Relaxed structures: Rb2CsNbO4

Shear strain was applied to Rb2CsNbO4 between [001] and [100]. The strain is the decrease of the right angle between them, in hundredths of a radian. Indices refer to the conventional cell of the ordered crystal (I-42m). Only the atoms relaxed in the strained cells.

Rb2CsNbO4 (I-42m), relaxed in PBEsol (Quantum ESPRESSO):
{"group": "I-42m", "cell": {"a": 6.149, "c": 10.35}, "sites": [["Cs", "2a", 0, 0, 0], ["Nb", "2b", 0, 0, 0.5], ["O", "8i", 0.1761, 0.1761, 0.6018], ["Rb", "4d", 0, 0.5, 0.25]]}

Rb2CsNbO4 (I-42m), +1.5% shear strain between [001] and [100], relaxed in PBEsol (Quantum ESPRESSO):
{"group": "C2", "cell": {"a": 11.965, "b": 6.147, "c": 6.147, "beta": 120.05}, "sites": [["Cs", "2a", 0, 0.9991, 0], ["Nb", "2b", 0, 0.5005, 0.5], ["O", "4c", 0.1013, 0.3249, 0.7763], ["O", "4c", 0.1021, 0.6772, 0.4248], ["Rb", "4c", 0.25, 0.998, 0.7515]]}

Rb2CsNbO4 (I-42m), +3% shear strain between [001] and [100], relaxed in PBEsol (Quantum ESPRESSO):
{"group": "C2", "cell": {"a": 11.885, "b": 6.147, "c": 6.148, "beta": 119.41}, "sites": [["Cs", "2a", 0, 0.9983, 0], ["Nb", "2b", 0, 0.501, 0.5], ["O", "4c", 0.1007, 0.3259, 0.7748], ["O", "4c", 0.1026, 0.6783, 0.4243], ["Rb", "4c", 0.2499, 0.9961, 0.753]]}

Rb2CsNbO4 (I-42m), +4.5% shear strain between [001] and [100], relaxed in PBEsol (Quantum ESPRESSO):
{"group": "C2", "cell": {"a": 11.807, "b": 6.147, "c": 6.149, "beta": 118.77}, "sites": [["Cs", "2a", 0, 0.9974, 0], ["Nb", "2b", 0, 0.5015, 0.5], ["O", "4c", 0.1003, 0.327, 0.7733], ["O", "4c", 0.1031, 0.6793, 0.4237], ["Rb", "4c", 0.2499, 0.9942, 0.7545]]}
